Relaxed structures: Fm-3m MgO(100) on I41/a HfGeO4(001)

5 cells of MgO(100) on 2 of HfGeO4(001), with [031] along [110]; the film is strained by +3.6% and +3.6% in the plane and −1.7% along its normal. The learned potential PET-MAD placed the film on the substrate, for up to three pairs of terminations. DFT then relaxed up to 6 Å on each side of the interface, with the rest of the substrate held and the rest of the film rigid, and the same atoms of each slab alone.

The interface (14 Ge, 14 Hf, 45 Mg and 101 O atoms), relaxed in r2SCAN+rVV10:
174
Lattice="4.8456 4.8456 0 -4.8456 4.8456 0 0 0 50.4" pbc="T T F"
O 1.048 1.24 7.196
O -1.05 3.604 7.196
O 1.048 6.085 7.196
O -1.05 8.45 7.196
Ge 0 4.843 7.915
Ge 0 9.689 7.915
Hf 2.422 2.421 8.172
Hf 2.422 7.267 8.172
O -3.602 3.966 8.865
O 1.244 3.966 8.865
O -1.242 5.724 8.865
O 3.603 5.724 8.865
O 1.32 1.579 9.887
O -1.321 3.266 9.888
O 1.32 6.425 9.887
O -1.321 8.111 9.888
Ge 0 2.422 10.704
Hf -2.423 4.844 10.699
Hf 2.423 4.844 10.699
Ge 0 7.268 10.704
O -0.841 1.115 11.555
O 0.842 3.731 11.554
O -0.841 5.961 11.555
O 0.842 8.576 11.554
O -1.584 3.724 12.469
O 3.261 3.724 12.469
O -3.261 5.968 12.469
O 1.584 5.968 12.469
Hf 0 0 13.332
Ge -2.423 2.423 13.332
Ge 2.423 2.423 13.332
Hf 0 4.846 13.332
O -1.122 1.584 14.195
O 1.122 3.261 14.195
O -1.122 6.43 14.195
O 1.122 8.107 14.195
O -1.122 4.007 15.082
O 3.724 4.007 15.082
O -3.724 5.684 15.082
O 1.122 5.684 15.082
Hf 0 2.423 15.945
Ge -2.423 4.846 15.945
Ge 2.423 4.846 15.945
Hf 0 7.268 15.945
O -3.261 3.545 16.808
O 1.584 3.545 16.808
O -1.584 6.147 16.808
O 3.261 6.147 16.808
O 0.839 1.301 17.695
O -0.839 3.545 17.695
O 0.839 6.147 17.695
O -0.839 8.39 17.695
Ge 0 0 18.558
Hf -2.423 2.423 18.558
Hf 2.423 2.423 18.558
Ge 0 4.846 18.558
O 1.314 4.002 19.377
O -1.298 5.694 19.427
O 3.539 5.684 19.383
O -3.58 3.997 19.465
O -1.294 3.285 20.297
O 1.29 6.432 20.285
O 1.285 1.549 20.358
O -1.289 8.108 20.418
Hf 2.4 4.876 21.074
Ge -0.026 2.43 21.227
Ge 0.025 7.248 21.204
Hf -2.458 4.858 21.264
O -0.859 1.063 21.994
O 1.029 3.629 21.961
O -0.786 5.921 22.037
O 0.887 8.441 22.176
O -1.289 3.392 22.835
O 1.789 5.696 22.917
O -3.213 5.846 23.189
Hf 0.086 4.713 23.639
Ge -1.736 1.821 23.667
Hf -4.148 4.182 24.301
O -0.974 7.911 24.393
Ge -2.455 6.895 24.563
O -0.538 1.025 24.663
O 1.167 3.453 24.667
O -1.459 5.301 24.785
O 1.934 7.422 24.758
O -3.971 4.23 26.419
O -2.704 6.867 26.465
Mg -0.162 1.201 26.669
Mg 1.058 4.073 26.713
Mg -1.67 4.969 26.716
Mg 2.021 6.866 26.69
Mg -0.882 7.951 26.721
O -0.886 3.092 26.841
O 0.159 6.009 26.827
O 2.909 4.971 26.854
O 0.107 1.13 28.773
Mg 2.008 2.091 28.804
Mg -0.893 3.078 28.815
O 1.06 3.991 28.82
Mg -3.803 4.083 28.785
O -1.903 5.045 28.774
Mg 2.962 4.998 28.818
Mg 0.106 6.011 28.806
O 1.998 7.02 28.806
O -0.888 7.923 28.783
Mg 0.077 1.142 30.858
O 2.021 2.108 30.865
O -0.896 3.085 30.865
Mg 1.044 4.043 30.863
O -3.808 4.061 30.861
Mg -1.866 5.026 30.857
O 2.985 5.027 30.859
O 0.075 5.986 30.857
Mg 2.011 6.975 30.858
Mg -0.891 7.928 30.857
O 0.075 1.147 32.92
Mg 2.013 2.116 32.92
Mg -0.894 3.085 32.92
Mg -3.802 4.054 32.92
O 1.044 4.054 32.92
O -1.863 5.024 32.92
Mg 2.982 5.023 32.92
Mg 0.075 5.993 32.92
O 2.013 6.962 32.92
O -0.894 7.931 32.92
Mg 0.075 1.147 34.978
O 2.013 2.116 34.978
O -0.894 3.085 34.978
O -3.802 4.054 34.978
Mg 1.044 4.054 34.978
Mg -1.863 5.024 34.978
O 2.982 5.023 34.978
O 0.075 5.993 34.978
Mg 2.013 6.962 34.978
Mg -0.894 7.931 34.978
O 0.075 1.147 37.036
Mg 2.013 2.116 37.036
Mg -0.894 3.085 37.036
Mg -3.802 4.054 37.036
O 1.044 4.054 37.036
O -1.863 5.024 37.036
Mg 2.982 5.023 37.036
Mg 0.075 5.993 37.036
O 2.013 6.962 37.036
O -0.894 7.931 37.036
Mg 0.072 1.148 39.097
O 2.011 2.116 39.083
O -0.896 3.085 39.083
O -3.803 4.054 39.083
Mg 1.041 4.055 39.097
Mg -1.867 5.024 39.097
O 2.98 5.023 39.083
O 0.073 5.992 39.083
Mg 2.01 6.962 39.097
Mg -0.898 7.931 39.097
O 0.072 1.147 41.139
O 1.041 4.054 41.139
O -1.867 5.023 41.139
O 2.01 6.962 41.139
O -0.897 7.931 41.139
Mg 2.013 2.119 41.157
Mg -0.894 3.088 41.157
Mg -3.801 4.057 41.157
Mg 2.982 5.026 41.157
Mg 0.075 5.995 41.157
Mg 0.074 1.149 43.207
O 2.012 2.117 43.23
O -0.896 3.086 43.23
O -3.803 4.055 43.23
Mg 1.043 4.056 43.207
Mg -1.864 5.025 43.207
O 2.981 5.024 43.23
O 0.073 5.993 43.23
Mg 2.012 6.963 43.207
Mg -0.895 7.933 43.207

The strained slab of Fm-3m MgO(100) alone (45 Mg and 45 O atoms), relaxed in r2SCAN+rVV10:
90
Lattice="4.8456 4.8456 0 -4.8456 4.8456 0 0 0 30.24" pbc="T T F"
Mg 0.072 1.165 6.901
O 2.01 2.134 6.856
O -0.897 3.103 6.856
O -3.804 4.072 6.856
Mg 1.041 4.072 6.901
Mg -1.866 5.042 6.901
O 2.979 5.041 6.856
O 0.072 6.01 6.856
Mg 2.01 6.98 6.901
Mg -0.897 7.949 6.901
O 0.072 1.165 8.945
Mg 2.01 2.134 8.937
Mg -0.897 3.103 8.937
Mg -3.804 4.072 8.937
O 1.041 4.072 8.945
O -1.866 5.041 8.945
Mg 2.979 5.041 8.937
Mg 0.072 6.011 8.937
O 2.01 6.98 8.945
O -0.897 7.949 8.945
Mg 0.072 1.165 11.003
O 2.01 2.134 11.001
O -0.897 3.103 11.001
O -3.804 4.072 11.001
Mg 1.041 4.072 11.003
Mg -1.866 5.041 11.003
O 2.98 5.041 11.001
O 0.072 6.01 11.001
Mg 2.01 6.98 11.003
Mg -0.897 7.949 11.003
O 0.072 1.165 13.062
Mg 2.01 2.134 13.062
Mg -0.897 3.103 13.062
Mg -3.804 4.072 13.062
O 1.041 4.072 13.062
O -1.866 5.041 13.062
Mg 2.98 5.041 13.062
Mg 0.072 6.01 13.062
O 2.01 6.979 13.062
O -0.897 7.949 13.062
Mg 0.072 1.165 15.12
O 2.01 2.134 15.12
O -0.897 3.103 15.12
O -3.804 4.072 15.12
Mg 1.041 4.072 15.12
Mg -1.866 5.041 15.12
O 2.98 5.041 15.12
O 0.072 6.01 15.12
Mg 2.01 6.979 15.12
Mg -0.897 7.949 15.12
O 0.072 1.165 17.178
Mg 2.01 2.134 17.178
Mg -0.897 3.103 17.178
Mg -3.804 4.072 17.178
O 1.041 4.072 17.178
O -1.866 5.041 17.178
Mg 2.98 5.041 17.178
Mg 0.072 6.01 17.178
O 2.01 6.979 17.178
O -0.897 7.949 17.178
Mg 0.069 1.165 19.239
O 2.009 2.133 19.225
O -0.899 3.102 19.225
O -3.806 4.072 19.225
Mg 1.038 4.073 19.239
Mg -1.869 5.042 19.239
O 2.978 5.041 19.225
O 0.07 6.01 19.225
Mg 2.007 6.98 19.239
Mg -0.9 7.949 19.239
O 0.069 1.165 21.281
Mg 2.011 2.136 21.299
Mg -0.897 3.105 21.299
Mg -3.804 4.075 21.299
O 1.038 4.072 21.281
O -1.869 5.041 21.281
Mg 2.98 5.044 21.299
Mg 0.072 6.013 21.299
O 2.007 6.979 21.281
O -0.9 7.949 21.281
Mg 0.071 1.166 23.349
Mg 1.041 4.074 23.349
Mg -1.867 5.043 23.349
Mg 2.01 6.981 23.349
Mg -0.898 7.95 23.349
O 2.009 2.135 23.372
O -0.898 3.104 23.372
O -3.806 4.073 23.372
O 2.978 5.042 23.372
O 0.071 6.011 23.372
